Relaxed crystal structures

Na5GeP3 (P21/c), relaxed in HSE06:
{"group": "P2_1/c", "cell": {"a": 8.033, "b": 7.34, "c": 15.368, "beta": 121.34}, "sites": [["Na", "4e", 0.0618, 0.0057, 0.2414], ["Na", "4e", 0.2534, 0.5335, 0.5848], ["Na", "4e", 0.3339, 0.6499, 0.2586], ["Na", "4e", 0.3401, 0.164, 0.9187], ["Na", "4e", 0.4148, 0.017, 0.5878], ["Ge", "4e", 0.0139, 0.1418, 0.5859], ["P", "4e", 0.0204, 0.1852, 0.4338], ["P", "4e", 0.2623, 0.738, 0.4194], ["P", "4e", 0.3102, 0.2352, 0.7261]]}

Na5SiP3 (P21/c), relaxed in HSE06:
{"group": "P2_1/c", "cell": {"a": 7.898, "b": 7.291, "c": 15.205, "beta": 120.6}, "sites": [["Na", "4e", 0.0552, 0.008, 0.2423], ["Na", "4e", 0.2443, 0.5279, 0.5817], ["Na", "4e", 0.3371, 0.6555, 0.2585], ["Na", "4e", 0.3406, 0.1637, 0.9183], ["Na", "4e", 0.4142, 0.0162, 0.5878], ["Si", "4e", 0.0107, 0.1378, 0.583], ["P", "4e", 0.019, 0.1795, 0.435], ["P", "4e", 0.2586, 0.7424, 0.421], ["P", "4e", 0.296, 0.2286, 0.7202]]}

Li5SiP3 (P21/c), relaxed in HSE06:
{"group": "P2_1/c", "cell": {"a": 7.191, "b": 6.564, "c": 13.695, "beta": 122.27}, "sites": [["Li", "4e", 0.0743, -0.0097, 0.2342], ["Li", "4e", 0.2914, 0.5717, 0.6018], ["Li", "4e", 0.3233, 0.6225, 0.2569], ["Li", "4e", 0.3427, 0.1588, 0.9186], ["Li", "4e", 0.4384, 0.0348, 0.5912], ["Si", "4e", 0.0195, 0.1502, 0.5894], ["P", "4e", 0.0249, 0.1974, 0.4268], ["P", "4e", 0.2742, 0.7266, 0.4157], ["P", "4e", 0.3391, 0.2585, 0.7381]]}

Na5SnP3 (P21/c), relaxed in HSE06:
{"group": "P2_1/c", "cell": {"a": 8.277, "b": 7.428, "c": 15.73, "beta": 122.17}, "sites": [["Na", "4e", 0.0709, 0.0027, 0.2389], ["Na", "4e", 0.2675, 0.5394, 0.589], ["Na", "4e", 0.331, 0.6436, 0.2577], ["Na", "4e", 0.3399, 0.1614, 0.9181], ["Na", "4e", 0.4248, 0.0205, 0.5889], ["Sn", "4e", 0.0162, 0.1462, 0.589], ["P", "4e", 0.0219, 0.2011, 0.4297], ["P", "4e", 0.2734, 0.7333, 0.4177], ["P", "4e", 0.3317, 0.2439, 0.7357]]}

Na5HfP3 (P21/c), relaxed in HSE06:
{"group": "P2_1/c", "cell": {"a": 8.215, "b": 7.374, "c": 15.875, "beta": 121.66}, "sites": [["Na", "4e", 0.0599, 0.0061, 0.2366], ["Na", "4e", 0.2669, 0.5308, 0.5859], ["Na", "4e", 0.3365, 0.6533, 0.2581], ["Na", "4e", 0.3383, 0.1632, 0.9191], ["Na", "4e", 0.4304, 0.011, 0.594], ["Hf", "4e", 0.0111, 0.1419, 0.5863], ["P", "4e", 0.0154, 0.2026, 0.4306], ["P", "4e", 0.277, 0.7415, 0.4175], ["P", "4e", 0.3203, 0.2365, 0.7337]]}

Y5SiP3 (R3m), relaxed in HSE06:
{"group": "R3m", "cell": {"a": 4.011, "c": 48.581}, "sites": [["Y", "3a", 0, 0, 0], ["Y", "3a", 0, 0, 0.201], ["Y", "3a", 0, 0, 0.4019], ["Y", "3a", 0, 0, 0.6007], ["Y", "3a", 0, 0, 0.8015], ["Si", "3a", 0, 0, 0.6987], ["P", "3a", 0, 0, 0.1015], ["P", "3a", 0, 0, 0.5022], ["P", "3a", 0, 0, 0.9032]]}

Y5P4 (I4/m), relaxed in HSE06:
{"group": "I4/m", "cell": {"a": 8.884, "c": 5.613}, "sites": [["Y", "2b", 0, 0, 0.5], ["Y", "8h", 0.306, 0.8966, 0], ["P", "8h", 0.3998, 0.2019, 0]]}

Y5AsP3 (Cm), relaxed in HSE06:
{"group": "Cm", "cell": {"a": 12.629, "b": 5.649, "c": 8.919, "beta": 134.86}, "sites": [["Y", "2a", 0.5, 0, 0], ["Y", "2a", 0.6886, 0, 0.7942], ["Y", "2a", 0.8883, 0, 0.585], ["Y", "2a", 0.0975, 0, 0.3999], ["Y", "2a", 0.3041, 0, 0.2058], ["As", "2a", 0.1975, 0, 0.7993], ["P", "2a", 0.3955, 0, 0.5999], ["P", "2a", 0.5953, 0, 0.395], ["P", "2a", 0.7953, 0, 0.1965]]}

Y5AsP3 (Cm), relaxed in r2SCAN:
{"group": "Cm", "cell": {"a": 12.666, "b": 5.668, "c": 8.944, "beta": 134.86}, "sites": [["Y", "2a", 0.5, 0, 0], ["Y", "2a", 0.6882, 0, 0.7939], ["Y", "2a", 0.8883, 0, 0.5846], ["Y", "2a", 0.0979, 0, 0.4007], ["Y", "2a", 0.3047, 0, 0.2061], ["As", "2a", 0.1977, 0, 0.7995], ["P", "2a", 0.3957, 0, 0.6001], ["P", "2a", 0.5954, 0, 0.395], ["P", "2a", 0.7953, 0, 0.1964]]}

Sc5AsP3 (Cm), relaxed in HSE06:
{"group": "Cm", "cell": {"a": 11.816, "b": 5.285, "c": 8.343, "beta": 134.76}, "sites": [["Sc", "2a", 0.5, 0, 0], ["Sc", "2a", 0.6862, 0, 0.7922], ["Sc", "2a", 0.8857, 0, 0.5817], ["Sc", "2a", 0.0971, 0, 0.399], ["Sc", "2a", 0.3041, 0, 0.2065], ["As", "2a", 0.1973, 0, 0.7997], ["P", "2a", 0.3944, 0, 0.5997], ["P", "2a", 0.5942, 0, 0.3935], ["P", "2a", 0.7941, 0, 0.1942]]}

LaP (Fm-3m), relaxed in HSE06:
{"group": "Fm-3m", "cell": {"a": 6.054}, "sites": [["La", "4a", 0, 0, 0], ["P", "4b", 0.5, 0.5, 0.5]]}

Th5AsP3 (Cm), relaxed in HSE06:
{"group": "Cm", "cell": {"a": 13.009, "b": 5.83, "c": 9.184, "beta": 134.9}, "sites": [["Th", "2a", 0.5, 0, 0], ["Th", "2a", 0.6881, 0, 0.7924], ["Th", "2a", 0.8861, 0, 0.5835], ["Th", "2a", 0.0953, 0, 0.394], ["Th", "2a", 0.3014, 0, 0.2047], ["As", "2a", 0.1935, 0, 0.7934], ["P", "2a", 0.3958, 0, 0.599], ["P", "2a", 0.592, 0, 0.3947], ["P", "2a", 0.7968, 0, 0.1973]]}

Th6P5 (C2/m), no spin, relaxed in HSE06:
{"group": "C2/m", "cell": {"a": 7.102, "b": 12.32, "c": 7.097, "beta": 109.7}, "sites": [["P", "4g", 0, 0.1653, 0], ["P", "2c", 0, 0, 0.5], ["P", "4h", 0, 0.3321, 0.5], ["Th", "4i", 0.2472, 0, 0.2554], ["Th", "8j", 0.2516, 0.3306, 0.2525]]}

La5AsP3 (Cm), relaxed in HSE06:
{"group": "Cm", "cell": {"a": 13.489, "b": 6.034, "c": 9.524, "beta": 134.85}, "sites": [["La", "2a", 0.5, 0, 0], ["La", "2a", 0.687, 0, 0.7935], ["La", "2a", 0.8883, 0, 0.584], ["La", "2a", 0.0984, 0, 0.4032], ["La", "2a", 0.3067, 0, 0.2077], ["As", "2a", 0.1982, 0, 0.7992], ["P", "2a", 0.3967, 0, 0.6012], ["P", "2a", 0.5947, 0, 0.3942], ["P", "2a", 0.7953, 0, 0.198]]}

La5P3Te (Cm), relaxed in HSE06:
{"group": "Cm", "cell": {"a": 14.237, "b": 4.293, "c": 10.696, "beta": 119.93}, "sites": [["La", "2a", 0, 0, 0.5], ["La", "2a", 0.2089, 0, 0.3175], ["La", "2a", 0.4059, 0, 0.1361], ["La", "2a", 0.5974, 0, 0.9148], ["La", "2a", 0.8077, 0, 0.6873], ["Te", "2a", 0.2096, 0, 0.8153], ["P", "2a", 0.4079, 0, 0.6076], ["P", "2a", 0.6079, 0, 0.4115], ["P", "2a", 0.8003, 0, 0.2055]]}

Y5AsP3 (Cm), relaxed in HSE06:
{"group": "Cm", "cell": {"a": 13.199, "b": 4.005, "c": 9.795, "beta": 119.41}, "sites": [["Y", "2a", 0, 0, 0.5], ["Y", "2a", 0.2049, 0, 0.3098], ["Y", "2a", 0.4002, 0, 0.1125], ["Y", "2a", 0.6013, 0, 0.9016], ["Y", "2a", 0.8, 0, 0.6935], ["As", "2a", 0.2039, 0, 0.8074], ["P", "2a", 0.403, 0, 0.6051], ["P", "2a", 0.6013, 0, 0.4003], ["P", "2a", 0.7992, 0, 0.1998]]}

Y5AsP3 (Cmcm), relaxed in HSE06:
{"group": "Cmcm", "cell": {"a": 3.986, "b": 13.059, "c": 16.649}, "sites": [["P", "4a", 0, 0, 0], ["P", "8f", 0, 0.2724, 0.1016], ["As", "4c", 0, 0.5268, 0.25], ["Y", "4c", 0, 0.1858, 0.25], ["Y", "8f", 0, 0.3628, 0.5492], ["Y", "8f", 0, 0.0928, 0.6457]]}

La5P3Te (Cmcm), relaxed in HSE06:
{"group": "Cmcm", "cell": {"a": 4.283, "b": 14.165, "c": 17.937}, "sites": [["P", "4a", 0, 0, 0], ["P", "8f", 0, 0.2728, 0.0991], ["Te", "4c", 0, 0.5276, 0.25], ["La", "4c", 0, 0.2011, 0.25], ["La", "8f", 0, 0.363, 0.5488], ["La", "8f", 0, 0.098, 0.6388]]}

Y5AsP3 (R3m), relaxed in HSE06:
{"group": "R3m", "cell": {"a": 4.018, "c": 48.108}, "sites": [["Y", "3a", 0, 0, 0], ["Y", "3a", 0, 0, 0.2014], ["Y", "3a", 0, 0, 0.403], ["Y", "3a", 0, 0, 0.6004], ["Y", "3a", 0, 0, 0.8023], ["As", "3a", 0, 0, 0.699], ["P", "3a", 0, 0, 0.1016], ["P", "3a", 0, 0, 0.5025], ["P", "3a", 0, 0, 0.9037]]}

La5P3Te (C2/m), relaxed in HSE06:
{"group": "C2/m", "cell": {"a": 14.165, "b": 4.28, "c": 19.48, "beta": 112.56}, "sites": [["La", "2a", 0, 0, 0], ["La", "2c", 0, 0, 0.5], ["La", "4i", 0.3128, 0, 0.0899], ["La", "4i", 0.6717, 0, 0.199], ["La", "4i", 0.4385, 0, 0.3105], ["La", "4i", 0.2241, 0, 0.4044], ["Te", "4i", -0.003, 0, 0.1931], ["P", "4i", 0.6603, 0, 0.0489], ["P", "4i", 0.8282, 0, 0.3485], ["P", "4i", 0.6109, 0, 0.4491]]}

La5P3Te (R3m), relaxed in HSE06:
{"group": "R3m", "cell": {"a": 4.276, "c": 53.417}, "sites": [["La", "3a", 0, 0, 0], ["La", "3a", 0, 0, 0.2041], ["La", "3a", 0, 0, 0.3944], ["La", "3a", 0, 0, 0.5998], ["La", "3a", 0, 0, 0.8084], ["Te", "3a", 0, 0, 0.1012], ["P", "3a", 0, 0, 0.5046], ["P", "3a", 0, 0, 0.697], ["P", "3a", 0, 0, 0.9041]]}
